Relaxed structures: Cmc21 SrBi2Ta2O9(100) on I4/mmm SnF4(001)

1 cell of SrBi2Ta2O9(100) on 2 of SnF4(001), with [010] along [110]; the film is strained by +4.2% and +3.9% in the plane and −2.8% along its normal. The learned potential PET-MAD placed the film on the substrate, for up to three pairs of terminations. DFT then relaxed up to 6 Å on each side of the interface, with the rest of the substrate held and the rest of the film rigid, and the same atoms of each slab alone.

The interface (8 Bi, 40 F, 36 O, 10 Sn, 4 Sr and 8 Ta atoms), relaxed in r2SCAN+rVV10:
106
Lattice="4.0647 4.0647 0 -4.0647 4.0647 0 0 0 60.48" pbc="T T F"
F -0.011 4.065 7.881
F 4.053 4.065 7.881
F -0.002 2.03 9.743
F -2.037 4.061 9.744
F 2.028 4.061 9.744
F -0.002 6.095 9.743
Sn -0.004 4.061 9.758
Sn 4.061 4.061 9.758
F -0.004 4.067 11.649
F 4.061 4.067 11.649
F -2.034 2.034 11.781
F 2.03 2.034 11.781
Sn -2.032 2.032 13.673
F 0 2.032 13.673
Sn 2.032 2.032 13.673
F -2.032 4.065 13.673
F 2.032 4.065 13.673
F 0 6.097 13.673
F 0 0 15.576
F -2.032 2.032 15.573
F 2.032 2.032 15.573
F 0 4.065 15.576
Sn 0 0 17.476
F 0 2.032 17.476
F -2.032 4.065 17.476
Sn 0 4.065 17.476
F 2.032 4.065 17.476
F 0 6.097 17.476
F 0 0 19.376
F -2.032 2.032 19.379
F 2.032 2.032 19.379
F 0 4.065 19.376
Sn -2.032 2.032 21.279
F 0 2.032 21.279
Sn 2.032 2.032 21.279
F -2.032 4.065 21.279
F 2.032 4.065 21.279
F 0 6.097 21.279
F -2.002 6.126 23.164
F 2.006 6.069 23.164
F 0.132 0.152 23.351
F -0.146 3.939 23.352
F 2.026 4.023 24.994
F 0.047 6.113 24.995
Sn -0.007 4.094 25.229
Sn 4.045 4.081 25.228
F -0.109 2.055 25.433
F -2.046 4.182 25.433
F 0.478 4.463 27.031
F -0.381 7.67 27.033
O 0.82 1.684 28.17
O -1.66 3.271 28.17
Bi 0.064 3.255 29.288
Bi -3.233 4.024 29.288
O -0.942 1.728 30.516
O -1.706 5.034 30.515
Ta -1.464 1.498 32.313
O 2.744 3.411 32.277
O 0.679 5.411 32.273
Ta -1.473 5.553 32.311
O 0.703 1.466 32.718
O -1.441 3.388 32.714
Sr -3.505 3.516 34.321
Sr 0.575 3.534 34.32
O 2.606 5.228 34.32
O -1.133 5.543 34.318
O 0.693 1.476 35.995
O -1.46 3.395 36
Ta -1.47 1.494 36.343
O 2.763 3.413 36.328
O 0.675 5.375 36.339
Ta -1.466 5.565 36.339
O -1.05 1.532 38.169
O -1.504 5.143 38.169
Bi 0.138 3.709 39.139
Bi -3.642 3.983 39.121
O 2.611 3.691 40.277
O 0.424 5.569 40.296
O 0.587 1.655 40.373
O -1.61 3.54 40.381
Bi 2.179 5.739 41.522
Bi -1.616 6.025 41.535
O 0.988 3.572 42.503
O 0.522 7.176 42.502
O 0.734 1.381 44.333
O -1.355 3.347 44.323
Ta -3.498 3.533 44.327
Ta 0.56 3.525 44.325
O 2.727 3.507 44.663
O 0.572 5.427 44.661
Sr -1.457 1.502 46.346
O 0.574 3.196 46.346
O -3.165 3.51 46.344
Sr -1.473 5.548 46.347
O 2.731 3.493 47.947
O 0.596 5.424 47.95
Ta -3.508 3.519 48.348
Ta 0.571 3.535 48.347
O 0.697 1.372 48.385
O -1.348 3.39 48.389
O 1.082 3.774 50.151
O 0.314 7.078 50.152
Bi 2.136 5.225 51.388
Bi -1.134 6.021 51.385
O 2.807 3.647 52.517
O 0.44 5.342 52.513

The strained slab of Cmc21 SrBi2Ta2O9(100) alone (8 Bi, 36 O, 4 Sr and 8 Ta atoms), relaxed in r2SCAN+rVV10:
56
Lattice="4.0647 4.0647 0 -4.0647 4.0647 0 0 0 38.4" pbc="T T F"
O 0.762 1.575 7.018
O -1.553 3.326 7.02
Bi 0.135 3.169 8.141
Bi -3.145 3.955 8.144
O -0.937 1.734 9.386
O -1.709 5.033 9.384
O 2.75 3.404 11.146
O 0.689 5.407 11.142
Ta -1.454 1.493 11.184
Ta -1.465 5.547 11.182
O 0.71 1.46 11.588
O -1.433 3.383 11.585
Sr -3.496 3.51 13.19
Sr 0.584 3.528 13.19
O 2.615 5.222 13.189
O -1.124 5.536 13.188
O 0.702 1.469 14.864
O -1.451 3.388 14.869
Ta -1.461 1.488 15.213
O 2.771 3.406 15.197
O 0.684 5.369 15.209
Ta -1.457 5.559 15.208
O -1.041 1.526 17.038
O -1.495 5.136 17.038
Bi 0.147 3.703 18.008
Bi -3.633 3.977 17.99
O 2.62 3.685 19.146
O 0.596 1.649 19.242
O -1.601 3.533 19.25
O 0.433 5.563 19.165
Bi 2.188 5.733 20.391
Bi -1.607 6.019 20.404
O 0.997 3.566 21.372
O 0.531 7.169 21.371
O 0.743 1.374 23.202
O -1.347 3.34 23.192
Ta -3.489 3.527 23.196
Ta 0.569 3.519 23.194
O 2.736 3.5 23.533
O 0.581 5.421 23.53
Sr -1.449 1.495 25.215
O 0.583 3.189 25.215
O -3.156 3.504 25.213
Sr -1.464 5.542 25.216
O 2.74 3.486 26.816
O 0.605 5.418 26.82
Ta -3.499 3.512 27.217
Ta 0.58 3.528 27.216
O 0.706 1.366 27.254
O -1.339 3.384 27.259
O 1.091 3.768 29.02
O 0.323 7.072 29.021
Bi 2.145 5.218 30.257
Bi -1.125 6.014 30.254
O 2.816 3.64 31.386
O 0.449 5.336 31.383
